Relaxed point defects in CuInSi2O6 (C2/c)

Each is one defect in a periodic cell, named by the atoms that it adds and removes. Nearby atoms may have rearranged, and its site needn't be the most stable one. Unless it was free, the lattice is the bulk crystal's, which may come from another functional.

One Cu vacancy (Cu7In8O48Si16, charge -1), loosely relaxed in r2SCAN:
79
Lattice="-9.8703 0 0.0576 -3.8053 0 10.0332 -1.9026 9.3729 5.0166" pbc="T T T"
O -6.398 0.288 0.206
O -8.905 0.681 0.834
Si -3.433 0.776 1.142
Si -7.388 0.776 1.42
O -1.916 0.682 1.728
O -6.855 2.223 1.914
O -4.422 0.288 2.355
O -2.393 4.383 2.684
O -4.906 4.052 3.309
O -9.665 2.346 3.506
Si -9.327 3.876 3.733
Cu -1.426 6.859 3.741
In -11.26 1.076 3.786
Cu -6.377 2.19 3.804
In -6.376 5.734 3.791
Si -3.38 3.944 3.903
O -7.797 4.109 4.305
O -2.896 2.479 4.395
O -7.819 7.204 4.413
O -10.33 4.464 4.898
O -8.274 0.227 5.24
O -3.344 4.955 5.187
O -5.864 2.211 5.69
O -10.82 6.912 5.705
O -10.794 0.63 5.84
O -5.842 5.378 5.813
Si -5.356 0.751 6.173
Si -10.312 5.455 6.189
Cu -2.379 2.482 6.271
In -7.312 3.684 6.3
Cu -7.314 7.225 6.297
In -2.38 8.401 6.269
Si -9.269 0.751 6.423
Si -4.315 5.453 6.408
O -3.831 0.629 6.758
O -8.785 5.379 6.783
O -8.76 2.211 6.907
O -3.806 6.911 6.893
O -6.351 0.226 7.355
O -11.282 4.956 7.411
O -4.295 4.463 7.7
O -9.249 9.138 7.725
O -11.729 2.479 8.203
O -6.807 7.205 8.181
O -6.828 4.111 8.291
O -11.744 8.684 8.365
Si -11.245 3.944 8.694
Si -6.297 8.663 8.665
In -3.368 1.078 8.81
Cu -8.244 2.191 8.79
In -8.248 5.735 8.805
Si -5.298 3.876 8.865
Cu -13.192 6.856 8.855
Si -10.215 8.634 8.942
O -4.962 2.345 9.09
O -9.718 4.054 9.286
O -4.77 8.739 9.253
O -9.697 7.175 9.425
O -12.232 4.381 9.914
O -7.283 9.146 9.876
O -5.228 4.789 10.218
O -7.77 2.223 10.681
O -7.729 5.325 10.826
O -12.747 6.819 10.756
Si -12.243 5.351 11.226
In -9.215 3.675 11.314
Cu -9.22 7.197 11.315
In -4.28 8.35 11.283
Si -6.187 5.352 11.404
O -10.702 5.324 11.804
O -5.682 6.82 11.873
O -13.202 4.792 12.414
O -11.148 9.143 12.751
O -8.735 7.175 13.204
O -13.66 8.741 13.375
Si -8.216 8.634 13.686
Si -12.133 8.663 13.962
O -6.686 8.684 14.263
O -9.182 9.139 14.903

One Si vacancy (Cu8In8O48Si15, charge -4), loosely relaxed in r2SCAN:
79
Lattice="-9.8703 0 0.0576 -3.8053 0 10.0332 -1.9026 9.3729 5.0166" pbc="T T T"
O -8.953 0.278 0.66
Si -3.466 0.775 1.152
Cu -7.837 1.43 1.466
O -1.934 0.591 1.709
O -4.429 0.008 2.236
O -6.869 2.726 2.239
O -2.389 4.546 2.789
O -9.703 2.395 3.429
O -4.89 4.245 3.389
In -11.249 1.079 3.704
Si -9.358 3.901 3.761
Cu -6.314 2.24 3.915
In -6.469 5.809 3.901
Si -3.395 4.014 3.957
O -2.901 2.515 4.338
O -7.889 4.226 4.404
O -7.865 7.357 4.427
O -10.388 4.353 4.971
O -8.206 0.222 5.052
O -3.361 4.905 5.33
O -10.895 6.793 5.63
O -10.753 0.665 5.728
O -5.796 2.278 5.779
O -5.901 5.389 5.89
Si -9.198 0.695 6.239
Si -5.321 0.782 6.168
Cu -2.405 2.504 6.227
Si -10.357 5.401 6.217
Cu -8.483 7.938 6.173
In -2.413 8.327 6.227
In -7.329 3.69 6.354
Si -4.388 5.451 6.482
O -3.812 0.659 6.774
O -8.743 2.16 6.755
O -8.836 5.34 6.818
O -3.865 6.916 6.908
O -6.357 0.2 7.274
O -11.323 5.017 7.481
O -4.381 4.5 7.797
O -9.056 8.685 7.761
O -11.83 2.581 8.16
O -11.729 8.621 8.332
O -6.908 4.041 8.365
O -6.611 7.029 8.578
Cu -9.163 2.065 8.707
Si -11.287 3.986 8.749
Si -6.292 8.587 8.668
In -8.259 5.809 8.806
Cu -3.365 6.889 8.793
In -13.186 1.057 8.901
Si -5.378 3.819 8.92
Si -10.174 8.479 8.857
O -4.969 2.3 9.069
O -4.756 8.832 9.225
O -9.738 4.045 9.299
O -9.883 7.006 9.533
O -9.907 0.663 9.751
O -7.229 9.262 9.831
O -12.234 4.43 9.986
O -5.28 4.678 10.305
O -12.825 6.83 10.737
O -7.757 5.327 10.856
O -7.638 2.313 11.035
In -4.282 8.406 11.225
Si -12.26 5.417 11.288
In -9.161 3.691 11.375
Si -6.222 5.388 11.423
Cu -9.326 7.157 11.365
O -5.697 6.874 11.795
O -10.758 5.506 11.892
O -11.073 8.923 12.424
O -13.238 4.876 12.479
O -8.821 7.204 13.249
O -13.579 8.785 13.232
Si -8.252 8.663 13.643
Cu -5.222 6.919 13.711
Si -12.025 8.806 13.783
O -6.735 8.589 14.18
O -9.176 9.314 14.798

One Si vacancy (Cu8In8O48Si15, charge -3, atomic moments summing to 1 μB), loosely relaxed in r2SCAN:
79
Lattice="-9.8703 0 0.0576 -3.8053 0 10.0332 -1.9026 9.3729 5.0166" pbc="T T T"
O -9.086 0.529 0.731
Si -3.488 0.758 1.128
Cu -7.356 0.97 1.273
O -1.972 0.671 1.717
O -6.643 2.416 2.149
O -4.467 0.09 2.259
O -2.41 4.496 2.766
O -4.913 4.236 3.4
O -9.689 2.378 3.482
In -1.401 1.1 3.668
Cu -1.416 6.913 3.701
Si -9.365 3.895 3.766
Cu -6.245 2.241 3.914
In -6.484 5.835 3.909
Si -3.408 4.028 3.968
O -2.926 2.53 4.368
O -7.869 4.192 4.377
O -7.863 7.396 4.468
O -10.389 4.398 4.959
O -8.241 0.242 5.09
O -3.364 4.955 5.315
O -10.885 6.849 5.668
O -10.783 0.677 5.758
O -5.828 2.273 5.789
O -5.905 5.411 5.884
Si -5.352 0.772 6.174
Cu -2.413 2.517 6.244
Si -10.369 5.427 6.22
In -2.4 8.412 6.224
Si -9.232 0.726 6.281
In -7.352 3.697 6.346
Cu -8.484 7.811 6.253
Si -4.391 5.498 6.478
O -3.834 0.637 6.755
O -8.834 5.399 6.801
O -8.754 2.162 6.854
O -3.855 6.963 6.9
O -6.38 0.19 7.291
O -11.315 5.005 7.48
O -9.16 8.776 7.718
O -4.384 4.543 7.792
O -11.82 2.555 8.169
O -6.92 4.069 8.349
O -11.77 8.655 8.347
O -6.674 7.073 8.494
Si -11.272 3.96 8.742
Si -6.305 8.613 8.67
In -3.374 1.062 8.807
In -8.267 5.786 8.821
Cu -3.349 6.902 8.795
Cu -8.602 2.08 8.873
Si -5.385 3.841 8.896
Si -10.221 8.525 8.88
O -5.025 2.306 8.989
O -4.772 8.832 9.236
O -9.735 4.043 9.307
O -9.866 7.048 9.501
O -9.988 0.771 9.703
O -7.274 9.243 9.837
O -12.229 4.381 9.989
O -5.278 4.671 10.298
O -12.807 6.814 10.745
O -7.75 2.251 10.769
O -7.751 5.343 10.86
In -4.279 8.395 11.239
Si -12.276 5.382 11.276
Cu -9.348 7.166 11.344
In -9.174 3.755 11.383
Si -6.212 5.376 11.424
O -5.677 6.851 11.819
O -10.767 5.419 11.9
O -13.251 4.839 12.465
O -11.116 8.97 12.479
O -8.816 7.173 13.211
O -13.631 8.771 13.285
Si -8.258 8.628 13.641
Si -12.072 8.827 13.814
O -6.738 8.585 14.185
O -9.199 9.195 14.835

One In vacancy (Cu8In7O48Si16, charge -3), loosely relaxed in r2SCAN:
79
Lattice="-9.8703 0 0.0576 -3.8053 0 10.0332 -1.9026 9.3729 5.0166" pbc="T T T"
O -6.351 0.236 0.201
O -8.889 0.629 0.818
Si -3.461 0.717 1.175
Si -7.359 0.715 1.386
O -1.932 0.63 1.742
O -6.875 2.188 1.858
O -4.471 0.236 2.358
O -2.417 4.352 2.649
O -9.885 2.465 3.203
O -4.919 4.042 3.32
Cu -6.454 2.154 3.738
Si -9.381 3.93 3.658
In -1.488 0.912 3.842
In -6.388 5.705 3.788
Si -3.379 3.919 3.885
O -2.931 2.449 4.339
O -7.855 4.038 4.277
O -7.793 7.186 4.406
O -10.341 4.426 4.889
O -8.268 0.223 5.237
O -3.347 4.923 5.186
O -6.012 2.185 5.598
O -10.795 6.879 5.692
O -10.684 1.013 5.82
O -5.842 5.33 5.817
Si -5.383 0.79 6.153
Si -10.319 5.42 6.182
Cu -2.377 2.41 6.268
In -7.313 3.687 6.297
Cu -7.313 7.25 6.295
In -2.379 8.319 6.269
Si -9.241 0.789 6.44
Si -4.307 5.418 6.413
O -3.94 1.013 6.773
O -8.784 5.331 6.778
O -3.831 6.877 6.905
O -8.613 2.185 6.996
O -6.356 0.224 7.357
O -11.278 4.926 7.41
O -4.285 4.424 7.706
O -9.227 9.116 7.72
O -6.833 7.186 8.185
O -11.694 2.451 8.255
O -6.771 4.037 8.317
O -11.708 8.723 8.329
Si -11.246 3.92 8.71
Si -6.257 8.626 8.711
In -13.138 0.914 8.75
In -8.237 5.705 8.809
Cu -8.173 2.159 8.856
Si -5.245 3.928 8.937
Cu -3.471 6.992 8.93
Si -10.203 8.624 8.947
O -4.738 8.694 9.174
O -9.707 4.044 9.277
O -4.74 2.464 9.394
O -9.667 7.17 9.412
O -12.209 4.353 9.946
O -7.266 9.148 9.889
O -5.265 4.916 10.227
O -7.751 2.19 10.737
O -12.506 6.891 10.697
O -7.78 5.259 10.81
Si -12.179 5.441 11.184
Cu -14.15 2.452 11.345
In -9.216 3.653 11.316
Cu -9.219 7.172 11.316
Si -6.253 5.441 11.444
O -10.653 5.258 11.821
O -5.921 6.89 11.931
O -13.167 4.918 12.401
O -11.164 9.145 12.736
O -8.765 7.172 13.217
O -13.692 8.696 13.449
Cu -14.955 6.996 13.698
Si -8.227 8.625 13.68
Si -12.174 8.626 13.913
O -6.722 8.722 14.297
O -9.204 9.12 14.905

One In vacancy (Cu8In7O48Si16, charge -2, atomic moments summing to 1 μB), loosely relaxed in r2SCAN:
79
Lattice="-9.8703 0 0.0576 -3.8053 0 10.0332 -1.9026 9.3729 5.0166" pbc="T T T"
O -6.368 0.235 0.2
O -8.9 0.616 0.833
Si -3.454 0.715 1.165
Si -7.365 0.712 1.396
O -1.92 0.618 1.73
O -6.884 2.188 1.857
O -4.453 0.237 2.359
O -2.403 4.379 2.666
O -9.869 2.463 3.191
O -4.911 4.039 3.317
Cu -6.461 2.156 3.736
Si -9.371 3.927 3.657
In -1.463 0.922 3.806
In -6.385 5.705 3.788
Si -3.377 3.916 3.883
O -2.915 2.444 4.339
O -7.85 4.044 4.277
O -7.799 7.185 4.403
O -10.345 4.42 4.881
O -8.298 0.223 5.238
O -3.335 4.898 5.203
O -6.01 2.194 5.594
O -10.814 6.863 5.664
O -10.695 1.081 5.804
O -5.834 5.337 5.817
Si -5.371 0.81 6.154
Si -10.319 5.412 6.176
Cu -2.382 2.342 6.268
In -7.312 3.694 6.296
Cu -7.314 7.247 6.295
In -2.379 8.312 6.269
Si -9.255 0.811 6.44
Si -4.305 5.41 6.418
O -3.932 1.079 6.792
O -8.79 5.338 6.776
O -3.811 6.86 6.933
O -8.615 2.195 6.999
O -6.327 0.225 7.357
O -11.288 4.902 7.392
O -4.281 4.417 7.712
O -9.24 9.115 7.732
O -6.828 7.186 8.187
O -11.713 2.448 8.255
O -6.775 4.043 8.316
O -11.727 8.674 8.346
Si -11.248 3.918 8.71
Si -6.249 8.624 8.705
In -13.162 0.922 8.79
In -8.239 5.705 8.807
Cu -8.167 2.163 8.857
Si -5.254 3.925 8.937
Cu -3.536 7.028 8.977
Si -10.211 8.614 8.956
O -4.715 8.67 9.161
O -9.714 4.04 9.279
O -4.756 2.462 9.407
O -9.672 7.162 9.419
O -12.224 4.384 9.926
O -7.223 9.158 9.902
O -5.257 4.932 10.216
O -7.742 2.19 10.737
O -12.525 6.895 10.707
O -7.775 5.26 10.811
Si -12.18 5.443 11.192
Cu -14.15 2.468 11.345
In -9.216 3.644 11.315
Cu -9.216 7.165 11.316
Si -6.25 5.44 11.436
O -10.656 5.259 11.818
O -5.902 6.891 11.924
O -13.174 4.933 12.41
O -11.208 9.158 12.725
O -8.758 7.164 13.21
O -13.717 8.668 13.464
Cu -14.896 7.028 13.656
Si -8.219 8.615 13.672
Si -12.182 8.623 13.919
O -6.703 8.675 14.283
O -9.191 9.118 14.895

One interstitial O atom (Cu8In8O49Si16, charge -2), loosely relaxed in r2SCAN:
81
Lattice="-9.8703 0 0.0576 -3.8053 0 10.0332 -1.9026 9.3729 5.0166" pbc="T T T"
O -8.875 0.639 0.83
Si -3.444 0.718 1.238
Si -7.35 0.748 1.416
O -1.937 0.567 1.817
O -6.852 2.204 1.924
O -4.478 0.223 2.394
O -2.451 4.447 2.647
O -10.081 2.546 2.826
O -4.931 4.05 3.306
Cu -6.36 2.195 3.817
Si -9.38 3.653 3.843
In -6.451 5.715 3.783
Cu -11.222 6.806 3.81
In -11.194 1.11 3.867
Si -3.397 3.965 3.877
O -7.784 4.064 4.263
O -2.904 2.509 4.373
O -7.767 7.283 4.389
O -10.407 4.605 4.784
O -9.388 2.354 5.068
O -3.366 4.987 5.156
O -8.218 0.148 5.315
O -5.852 2.181 5.699
O -5.872 5.373 5.803
O -10.815 6.94 5.773
O -10.858 0.583 5.871
Si -5.366 0.72 6.189
Si -10.344 5.444 6.167
Si -9.274 1.048 6.276
Cu -2.404 2.483 6.254
In -7.407 3.604 6.27
Cu -7.323 7.229 6.284
Si -4.347 5.468 6.369
In -12.239 8.373 6.376
O -8.816 5.331 6.748
O -3.83 0.633 6.758
O -3.839 6.913 6.89
O -8.532 2.158 7.264
O -6.311 0.227 7.414
O -11.304 4.931 7.402
O -4.283 4.472 7.665
O -9.226 9.122 7.731
O -11.77 2.477 8.2
O -6.827 7.155 8.185
O -6.82 4.139 8.257
O -11.712 8.736 8.397
Si -11.275 3.936 8.703
Si -6.315 8.6 8.707
In -13.198 0.991 8.838
Si -5.31 3.977 8.827
In -8.298 5.706 8.769
Cu -3.334 6.84 8.789
Cu -8.092 2.133 9.043
Si -10.183 8.636 8.98
O -4.891 2.453 9.186
O -9.751 4.054 9.291
O -4.793 8.684 9.273
O -9.709 7.145 9.402
O -12.254 4.356 9.94
O -7.298 9.079 9.92
O -10.181 0.329 10.209
O -5.263 4.916 10.172
O -12.759 6.777 10.739
O -7.763 5.356 10.796
O -7.675 2.235 10.892
Cu -4.462 2.558 11.029
In -9.234 3.687 11.314
Si -12.252 5.327 11.278
Cu -9.295 7.238 11.349
Si -6.236 5.431 11.391
In -14.093 8.332 11.35
O -10.671 5.337 11.766
O -5.713 6.879 11.884
O -13.124 4.828 12.521
O -11.206 9.257 12.654
O -8.754 7.174 13.246
O -13.664 8.711 13.403
Si -8.228 8.625 13.727
Si -12.083 8.734 13.885
O -6.701 8.704 14.32
O -9.197 9.147 14.946

One interstitial Cu atom (Cu9In8O48Si16, charge +1), loosely relaxed in r2SCAN:
81
Lattice="-9.8703 0 0.0576 -3.8053 0 10.0332 -1.9026 9.3729 5.0166" pbc="T T T"
O -6.369 0.261 0.185
O -8.878 0.668 0.835
Si -3.467 0.738 1.163
Si -7.343 0.734 1.411
O -1.932 0.659 1.746
O -6.856 2.195 1.906
O -4.442 0.251 2.381
O -2.391 4.412 2.648
O -9.879 2.514 3.216
O -4.919 4.054 3.28
Si -9.348 3.976 3.654
Cu -1.46 6.891 3.742
In -1.435 1.009 3.768
Cu -6.337 2.163 3.775
Si -3.39 3.948 3.85
In -6.36 5.734 3.762
O -2.93 2.467 4.339
O -7.837 4.055 4.273
O -7.836 7.139 4.439
O -10.356 4.498 4.885
O -5.386 9.101 4.891
O -8.2 0.166 5.21
O -3.335 4.932 5.16
O -5.847 2.182 5.656
O -10.779 6.971 5.679
O -10.713 0.595 5.847
O -5.84 5.346 5.785
Cu -10.293 2.904 6.132
Si -5.374 0.719 6.167
Si -10.289 5.535 6.197
Cu -2.715 2.512 6.262
In -7.232 3.676 6.264
Cu -7.285 7.194 6.311
In -2.393 8.38 6.273
Si -9.172 0.581 6.431
Si -4.312 5.435 6.374
O -3.834 0.669 6.756
O -8.764 5.332 6.76
O -8.686 2.086 6.916
O -3.813 6.887 6.872
O -6.35 0.27 7.394
O -11.284 5.037 7.406
O -4.295 4.402 7.647
O -9.205 9.08 7.699
O -11.818 2.552 8.125
O -6.781 7.151 8.19
O -6.798 4.004 8.295
O -11.719 8.728 8.348
Si -11.279 3.992 8.678
Si -6.305 8.617 8.682
Cu -8.232 2.16 8.826
In -8.236 5.692 8.787
Cu -3.327 6.871 8.757
In -13.193 1.013 8.856
Si -5.262 3.936 8.887
Si -10.184 8.577 8.901
O -9.74 4.003 9.242
O -4.775 8.73 9.275
O -4.761 2.484 9.39
O -9.71 7.11 9.385
O -12.249 4.442 9.901
O -7.284 9.073 9.91
O -5.25 4.955 10.164
O -7.766 2.199 10.709
O -12.692 6.906 10.703
O -7.76 5.315 10.807
Si -12.205 5.445 11.191
Cu -4.297 2.513 11.289
In -9.231 3.655 11.288
Cu -9.186 7.158 11.288
In -4.285 8.318 11.292
Si -6.228 5.417 11.39
O -10.68 5.335 11.777
O -5.745 6.88 11.89
O -13.194 4.97 12.404
O -11.085 9.02 12.765
O -8.708 7.172 13.188
O -13.627 8.742 13.355
Si -8.222 8.628 13.696
Si -12.113 8.602 13.972
O -6.687 8.724 14.273

One interstitial In atom (Cu8In9O48Si16, charge +1), loosely relaxed in r2SCAN:
81
Lattice="-9.8703 0 0.0576 -3.8053 0 10.0332 -1.9026 9.3729 5.0166" pbc="T T T"
O -6.334 0.252 0.196
O -8.859 0.653 0.837
Si -3.455 0.737 1.139
Si -7.32 0.751 1.397
O -1.913 0.644 1.701
O -6.834 2.218 1.886
O -4.43 0.254 2.356
O -2.312 4.45 2.619
O -9.846 2.531 3.215
O -4.917 4.159 3.245
In -1.445 1.031 3.72
Si -9.314 3.984 3.679
Si -3.379 3.964 3.743
Cu -6.344 2.17 3.764
In -6.36 5.746 3.784
Cu -11.279 6.873 3.845
O -3.114 2.394 3.999
O -7.787 4.033 4.274
O -7.836 7.146 4.42
O -10.265 4.497 4.927
O -5.385 9.065 4.896
O -3.283 4.917 5.103
O -8.13 0.212 5.204
O -5.875 2.118 5.678
O -10.653 0.463 5.807
O -5.797 5.303 5.787
O -10.769 6.929 5.755
Cu -3.936 2.685 6.049
Si -5.423 0.606 6.173
Si -10.227 5.501 6.235
In -11.354 2.637 6.331
In -7.31 3.67 6.293
Si -4.262 5.426 6.335
Cu -7.255 7.218 6.274
In -12.227 8.388 6.326
Si -9.13 0.598 6.417
O -3.88 0.596 6.773
O -8.708 5.356 6.803
O -8.819 2.153 6.862
O -3.752 6.855 6.871
O -6.401 0.23 7.404
O -11.196 4.863 7.424
O -4.227 4.342 7.596
O -9.171 9.111 7.698
O -6.725 7.153 8.145
O -6.741 4.022 8.289
O -11.69 8.757 8.345
O -11.541 2.439 8.563
Si -6.278 8.623 8.653
In -13.152 1.031 8.849
Cu -8.285 2.165 8.767
Si -11.171 3.988 8.843
In -8.168 5.747 8.814
Cu -13.148 6.884 8.813
Si -5.213 3.948 8.879
Si -10.154 8.612 8.897
O -9.634 4.138 9.339
O -4.76 8.739 9.258
O -4.712 2.504 9.401
O -9.688 7.142 9.382
O -12.233 4.519 9.932
O -7.29 9.026 9.882
O -5.182 5.006 10.127
O -7.759 2.184 10.644
O -12.664 6.942 10.715
O -7.684 5.355 10.814
Si -12.181 5.496 11.235
In -9.168 3.658 11.312
Cu -9.191 7.136 11.295
In -14.133 8.322 11.337
Cu -14.109 2.524 11.352
Si -6.153 5.457 11.371
O -10.657 5.379 11.798
O -5.688 6.907 11.91
O -13.162 5.013 12.45
O -11.044 9.052 12.769
O -8.68 7.144 13.199
O -13.601 8.76 13.347
Si -8.21 8.597 13.717
Si -12.087 8.624 13.963
O -6.671 8.722 14.269

O in place of one Cu atom (Cu7In8O49Si16, charge -3), loosely relaxed in r2SCAN:
80
Lattice="-9.8703 0 0.0576 -3.8053 0 10.0332 -1.9026 9.3729 5.0166" pbc="T T T"
O -6.356 0.225 0.224
O -8.89 0.56 0.801
Si -3.438 0.775 1.192
Si -7.394 0.731 1.378
O -1.923 0.639 1.772
O -6.93 2.235 1.764
O -4.421 0.349 2.428
O -2.375 4.374 2.661
O -4.872 4.046 3.326
O -9.649 2.342 3.543
Cu -6.505 2.127 3.624
In -11.231 1.049 3.815
Si -9.313 3.876 3.76
Si -3.341 3.945 3.905
In -6.356 5.681 3.853
Cu -11.27 6.873 3.859
O -2.844 2.489 4.409
O -7.805 4.123 4.36
O -7.767 7.166 4.478
O -10.323 4.475 4.912
O -3.328 4.937 5.209
O -8.303 0.194 5.252
O -6.042 2.172 5.411
O -10.782 6.903 5.758
O -10.788 0.637 5.88
O -5.815 5.344 5.881
Si -10.267 5.442 6.222
In -12.247 8.377 6.335
Si -5.356 1.034 6.419
Cu -12.262 2.439 6.378
In -7.221 3.61 6.365
Cu -7.277 7.248 6.369
Si -9.261 0.718 6.457
Si -4.282 5.424 6.46
O -3.755 0.626 6.84
O -8.749 5.361 6.813
O -8.752 2.172 6.948
O -3.79 6.905 6.894
O -6.402 0.024 7.283
O -11.25 4.931 7.42
O -5.374 2.235 7.704
O -9.23 9.164 7.744
O -4.242 4.506 7.785
O -11.737 2.484 8.272
O -6.842 7.315 8.257
O -6.848 4.094 8.376
O -11.72 8.664 8.369
Si -11.226 3.948 8.725
Cu -8.22 2.189 8.825
In -8.167 5.732 8.839
Cu -3.405 6.833 8.848
Si -6.314 8.765 8.792
In -3.575 1.253 8.889
Si -5.258 3.693 8.863
Si -10.193 8.617 8.953
O -9.693 4.042 9.305
O -4.735 8.746 9.272
O -9.652 7.169 9.431
O -4.558 2.706 9.941
O -12.167 4.495 9.92
O -7.177 9.282 10.034
O -5.34 5 10.081
O -7.759 2.228 10.725
O -12.755 6.863 10.824
O -7.777 5.366 10.906
In -9.209 3.695 11.337
Si -12.23 5.396 11.262
In -4.339 8.379 11.344
Si -6.184 5.38 11.386
Cu -9.107 7.246 11.352
O -10.693 5.345 11.857
O -5.7 6.826 11.956
O -13.182 4.782 12.433
O -11.134 9.088 12.768
O -8.717 7.109 13.337
O -13.629 8.625 13.414
Si -8.246 8.61 13.712
Si -12.118 8.596 13.979
O -6.726 8.74 14.3
O -9.207 9.154 14.935

O in place of one Si atom (Cu8In8O49Si15, charge -2, atomic moments summing to 1.9 μB), loosely relaxed in r2SCAN:
80
Lattice="-9.8703 0 0.0576 -3.8053 0 10.0332 -1.9026 9.3729 5.0166" pbc="T T T"
O -9.072 0.705 0.849
Si -3.437 0.8 1.157
O -1.917 0.734 1.749
O -7.076 2.476 2.138
O -4.376 0.202 2.349
O -2.439 4.521 2.745
O -9.856 2.505 3.27
O -4.948 4.144 3.36
In -1.457 1.07 3.741
Si -9.355 3.96 3.736
Cu -6.481 2.161 3.813
In -6.382 5.751 3.785
Si -3.438 4.009 3.931
O -2.937 2.527 4.359
O -7.86 4.174 4.375
O -7.675 7.35 4.382
O -8.222 0.313 5.005
O -10.343 4.39 4.975
O -3.439 4.95 5.27
O -10.867 6.84 5.611
O -5.862 2.234 5.7
O -10.754 0.687 5.773
O -5.956 5.576 5.893
Si -5.336 0.775 6.184
Cu -2.435 2.551 6.228
Si -10.319 5.46 6.211
Si -9.192 0.715 6.268
In -7.328 3.69 6.349
Cu -7.343 7.298 6.304
In -12.148 8.429 6.277
Si -4.394 5.545 6.45
O -8.683 8.635 6.58
O -3.811 0.682 6.776
O -8.786 5.387 6.824
O -8.72 2.146 6.858
O -3.822 6.99 6.872
O -6.337 0.254 7.362
O -11.284 5.051 7.468
O -4.426 4.533 7.729
O -9.266 8.04 7.78
O -11.798 2.584 8.123
O -6.772 7.135 8.271
O -6.884 3.915 8.375
O -11.81 8.686 8.372
Si -11.276 3.986 8.712
Si -6.301 8.634 8.689
Cu -3.372 6.909 8.763
In -13.006 0.997 8.888
Cu -8.522 2.094 8.879
Si -5.335 3.893 8.94
In -8.408 5.818 8.883
Si -10.319 8.445 8.967
O -9.742 4.025 9.286
O -4.783 8.759 9.29
O -4.715 2.476 9.368
O -9.782 0.774 9.586
O -10.01 7.038 9.735
O -12.257 4.432 9.939
O -7.282 9.175 9.879
O -5.315 4.851 10.26
O -12.827 6.851 10.711
O -7.708 2.285 10.773
O -7.823 5.326 10.844
Si -12.256 5.434 11.235
Cu -13.778 2.362 11.318
In -9.371 3.513 11.378
Si -6.301 5.432 11.42
In -14.151 8.373 11.357
Cu -9.291 7.195 11.477
O -10.75 5.426 11.83
O -5.783 6.913 11.826
O -11.041 8.894 12.384
O -13.234 4.926 12.451
O -8.653 7.165 13.291
O -13.518 8.743 13.312
Cu -5.259 6.881 13.714
Si -8.156 8.647 13.692
Si -11.927 8.807 13.799
O -6.625 8.665 14.194
O -9.104 9.195 14.896

O in place of one Si atom (Cu8In8O49Si15, charge -4), loosely relaxed in r2SCAN:
80
Lattice="-9.8703 0 0.0576 -3.8053 0 10.0332 -1.9026 9.3729 5.0166" pbc="T T T"
O -8.836 0.026 0.652
Si -3.45 0.752 1.147
Cu -8.197 1.567 1.259
O -1.912 0.551 1.694
O -7.316 3.057 1.728
O -4.406 0 2.244
O -6.28 1.927 2.322
O -2.419 4.532 2.773
O -9.69 2.357 3.324
O -4.932 4.183 3.339
In -1.377 1.057 3.629
Si -9.322 3.85 3.707
Si -3.428 3.979 3.924
In -6.506 5.806 3.908
Cu -6.168 2.2 4.077
O -2.904 2.495 4.325
O -7.83 4.097 4.35
O -7.911 7.344 4.399
O -10.331 4.278 4.944
O -8.206 0.213 5.033
O -3.415 4.872 5.296
O -10.924 6.711 5.57
O -10.751 0.675 5.708
O -5.787 2.289 5.92
O -5.932 5.365 5.886
Cu -8.599 8.005 6.107
Si -9.199 0.677 6.225
Si -5.323 0.765 6.223
Cu -2.414 2.493 6.228
Si -10.345 5.347 6.173
In -2.434 8.247 6.227
In -7.369 3.692 6.379
Si -4.417 5.408 6.472
O -3.816 0.653 6.822
O -8.746 2.137 6.752
O -8.831 5.323 6.793
O -3.888 6.867 6.909
O -6.371 0.15 7.289
O -11.312 4.985 7.437
O -4.402 4.464 7.789
O -9.009 8.527 7.828
O -11.857 2.585 8.173
O -11.725 8.592 8.323
O -6.924 4.041 8.379
O -6.591 7.025 8.611
Cu -9.172 2.071 8.711
Si -11.294 3.993 8.738
Si -6.301 8.59 8.678
In -8.282 5.86 8.784
Cu -3.398 6.854 8.801
Si -5.395 3.79 8.921
Si -10.185 8.429 8.875
In -13.181 1.022 8.968
O -4.982 2.27 9.076
O -4.759 8.83 9.227
O -9.74 4.038 9.273
O -9.94 6.962 9.585
O -9.906 0.648 9.732
O -12.243 4.548 9.927
O -7.212 9.275 9.862
O -5.281 4.654 10.304
O -12.854 6.869 10.749
O -7.769 5.314 10.832
O -7.566 2.298 10.991
In -4.314 8.417 11.226
In -9.122 3.638 11.322
Si -12.26 5.464 11.284
Si -6.236 5.374 11.402
Cu -9.306 7.121 11.396
O -5.72 6.861 11.777
O -10.776 5.593 11.911
O -11.071 8.902 12.405
O -13.234 4.881 12.471
O -13.581 8.81 13.209
O -8.801 7.153 13.29
Cu -5.227 6.874 13.673
Si -8.253 8.623 13.664
Si -12.032 8.801 13.756
O -6.735 8.579 14.191
O -9.188 9.267 14.81
